Relaxed structures from a DFT study of Ru on Ge's site in Ge (Fd-3m); at the measured lattice

They can include metastable forms, forms that only their symmetry keeps from distorting, and reference structures, such as a clean host or a free molecule. Many lattices were held, and may come from another functional. Learned potentials proposed many of the starting structures, and made any amorphous part.

A supercell with the defect (215 Ge and 1 Ru atoms), relaxed in r2SCAN:
216
Lattice="-16.9712 0.0001 0 -0.0001 16.9732 0 0 0 -16.9735" pbc="T T T"
Ge -16.267 0.705 -16.267
Ge -10.609 0.705 -16.267
Ge -4.949 0.708 -16.266
Ge -13.438 3.535 -16.266
Ge -7.774 3.54 -16.267
Ge -2.12 3.538 -16.267
Ge -16.263 6.367 -16.261
Ge -10.607 6.365 -16.266
Ge -4.939 6.375 -16.266
Ge -13.435 9.191 -16.264
Ge -7.776 9.195 -16.267
Ge -2.057 9.258 -16.331
Ge -16.308 11.979 -16.303
Ge -10.609 12.02 -16.267
Ge -4.949 12.023 -16.261
Ge -13.441 14.846 -16.265
Ge -7.78 14.849 -16.266
Ge -2.125 14.852 -16.264
Ge -12.021 2.122 -14.853
Ge -6.363 2.124 -14.853
Ge -0.707 2.123 -14.854
Ge -14.849 4.951 -14.851
Ge -9.19 4.952 -14.853
Ge -3.533 4.955 -14.854
Ge -12.019 7.779 -14.851
Ge -6.36 7.782 -14.854
Ge -0.707 7.795 -14.867
Ge -14.859 10.602 -14.862
Ge -9.191 10.609 -14.854
Ge -3.521 10.608 -14.867
Ge -12.023 13.435 -14.854
Ge -6.364 13.438 -14.851
Ge -0.715 13.428 -14.861
Ge -14.852 16.265 -14.854
Ge -9.192 16.267 -14.853
Ge -3.536 16.268 -14.851
Ge -13.437 0.705 -13.438
Ge -7.779 0.708 -13.438
Ge -2.122 0.708 -13.437
Ge -16.266 3.536 -13.437
Ge -10.607 3.536 -13.438
Ge -4.949 3.538 -13.438
Ge -13.437 6.365 -13.437
Ge -7.777 6.366 -13.438
Ge -2.121 6.375 -13.448
Ge -16.264 9.189 -13.439
Ge -10.607 9.193 -13.438
Ge -4.94 9.194 -13.447
Ge -13.443 12.024 -13.441
Ge -7.779 12.021 -13.437
Ge -2.128 12.022 -13.438
Ge -16.263 14.843 -13.442
Ge -10.609 14.85 -13.438
Ge -4.951 14.851 -13.437
Ge -14.851 2.123 -12.024
Ge -9.192 2.123 -12.024
Ge -3.535 2.124 -12.024
Ge -12.02 4.952 -12.024
Ge -6.363 4.952 -12.024
Ge -0.707 4.959 -12.031
Ge -14.849 7.779 -12.023
Ge -9.19 7.78 -12.024
Ge -3.533 7.782 -12.027
Ge -12.024 10.605 -12.028
Ge -6.356 10.609 -12.031
Ge -0.706 10.61 -12.029
Ge -14.851 13.436 -12.023
Ge -9.192 13.436 -12.024
Ge -3.537 13.438 -12.023
Ge -12.021 16.266 -12.023
Ge -6.363 16.267 -12.024
Ge -0.71 16.263 -12.029
Ge -16.263 0.704 -10.609
Ge -10.608 0.707 -10.608
Ge -4.95 0.708 -10.608
Ge -13.436 3.535 -10.608
Ge -7.779 3.536 -10.609
Ge -2.121 3.54 -10.612
Ge -16.266 6.365 -10.609
Ge -10.607 6.365 -10.608
Ge -4.949 6.366 -10.61
Ge -13.437 9.193 -10.607
Ge -7.775 9.195 -10.612
Ge -2.121 9.195 -10.611
Ge -16.267 12.019 -10.608
Ge -10.61 12.024 -10.609
Ge -4.95 12.021 -10.609
Ge -2.122 14.85 -10.608
Ge -13.437 14.851 -10.608
Ge -7.779 14.851 -10.608
Ge -12.021 2.122 -9.194
Ge -6.364 2.123 -9.195
Ge -0.71 2.124 -9.197
Ge -14.851 4.952 -9.195
Ge -9.192 4.951 -9.195
Ge -3.535 4.952 -9.196
Ge -12.021 7.78 -9.194
Ge -6.363 7.781 -9.196
Ge -0.707 7.782 -9.196
Ge -14.85 10.609 -9.194
Ge -9.19 10.605 -9.197
Ge -3.533 10.609 -9.196
Ge -12.022 13.437 -9.193
Ge -6.363 13.436 -9.195
Ge -0.707 13.437 -9.194
Ge -14.85 16.266 -9.193
Ge -9.193 16.266 -9.194
Ge -3.535 16.267 -9.194
Ge -13.436 0.706 -7.778
Ge -7.779 0.707 -7.779
Ge -2.121 0.705 -7.777
Ge -16.263 3.537 -7.776
Ge -10.607 3.536 -7.779
Ge -4.95 3.536 -7.78
Ge -13.437 6.365 -7.778
Ge -7.779 6.365 -7.78
Ge -2.122 6.365 -7.78
Ge -16.267 9.194 -7.778
Ge -10.609 9.195 -7.777
Ge -4.95 9.193 -7.78
Ge -13.438 12.021 -7.777
Ge -7.778 12.024 -7.776
Ge -2.121 12.02 -7.778
Ge -16.265 14.85 -7.778
Ge -10.608 14.851 -7.778
Ge -4.95 14.85 -7.778
Ge -14.85 2.121 -6.365
Ge -9.192 2.122 -6.365
Ge -3.535 2.122 -6.366
Ge -12.021 4.951 -6.365
Ge -6.363 4.952 -6.366
Ge -0.711 4.956 -6.362
Ge -14.852 7.782 -6.364
Ge -9.193 7.78 -6.366
Ge -3.537 7.779 -6.367
Ge -12.024 10.609 -6.363
Ge -6.358 10.605 -6.362
Ge -0.705 10.61 -6.362
Ge -14.85 13.438 -6.364
Ge -9.193 13.437 -6.365
Ge -3.534 13.435 -6.364
Ge -12.021 16.266 -6.365
Ge -6.364 16.266 -6.365
Ge -0.707 16.264 -6.362
Ge -2.124 9.191 -4.952
Ge -16.265 0.705 -4.949
Ge -10.608 0.706 -4.95
Ge -4.95 0.705 -4.949
Ge -13.436 3.535 -4.95
Ge -7.779 3.536 -4.95
Ge -2.122 3.535 -4.949
Ge -16.262 6.369 -4.943
Ge -10.609 6.365 -4.949
Ge -4.95 6.365 -4.949
Ge -13.441 9.192 -4.945
Ge -7.78 9.194 -4.949
Ge -16.263 12.024 -4.946
Ge -10.609 12.021 -4.949
Ge -4.945 12.024 -4.942
Ge -2.123 14.846 -4.945
Ge -13.437 14.85 -4.949
Ge -7.78 14.851 -4.95
Ge -12.022 2.121 -3.535
Ge -6.363 2.123 -3.535
Ge -0.706 2.121 -3.536
Ge -14.851 4.95 -3.535
Ge -9.191 4.952 -3.535
Ge -3.537 4.95 -3.537
Ge -12.023 7.782 -3.534
Ge -6.364 7.779 -3.537
Ge -0.715 7.789 -3.527
Ge -14.861 10.607 -3.525
Ge -9.193 10.609 -3.536
Ge -3.525 10.602 -3.526
Ge -12.023 13.437 -3.536
Ge -6.365 13.436 -3.535
Ge -0.709 13.425 -3.525
Ge -14.849 16.265 -3.536
Ge -9.193 16.266 -3.535
Ge -3.533 16.265 -3.534
Ge -13.438 0.705 -2.12
Ge -7.778 0.704 -2.122
Ge -2.121 0.705 -2.119
Ge -16.267 3.536 -2.119
Ge -10.61 3.537 -2.122
Ge -4.95 3.536 -2.12
Ge -13.444 6.37 -2.123
Ge -7.778 6.365 -2.119
Ge -2.127 6.366 -2.122
Ge -16.312 9.233 -2.077
Ge -10.609 9.194 -2.119
Ge -4.949 9.189 -2.123
Ge -13.44 12.023 -2.122
Ge -7.779 12.02 -2.119
Ge -2.083 11.978 -2.076
Ge -16.263 14.847 -2.124
Ge -10.609 14.85 -2.12
Ge -4.946 14.843 -2.123
Ge -14.85 2.122 -0.708
Ge -9.19 2.125 -0.704
Ge -3.533 2.123 -0.708
Ge -12.025 4.957 -0.704
Ge -6.356 4.959 -0.708
Ge -0.706 4.957 -0.708
Ge -14.86 7.79 -0.702
Ge -9.191 7.782 -0.708
Ge -3.522 7.795 -0.708
Ge -12.025 10.61 -0.709
Ge -6.358 10.609 -0.709
Ru -0.692 10.626 -0.721
Ge -14.861 13.426 -0.706
Ge -9.193 13.437 -0.708
Ge -3.526 13.427 -0.7
Ge -12.024 16.264 -0.708
Ge -6.358 16.263 -0.704
Ge -0.705 16.262 -0.709
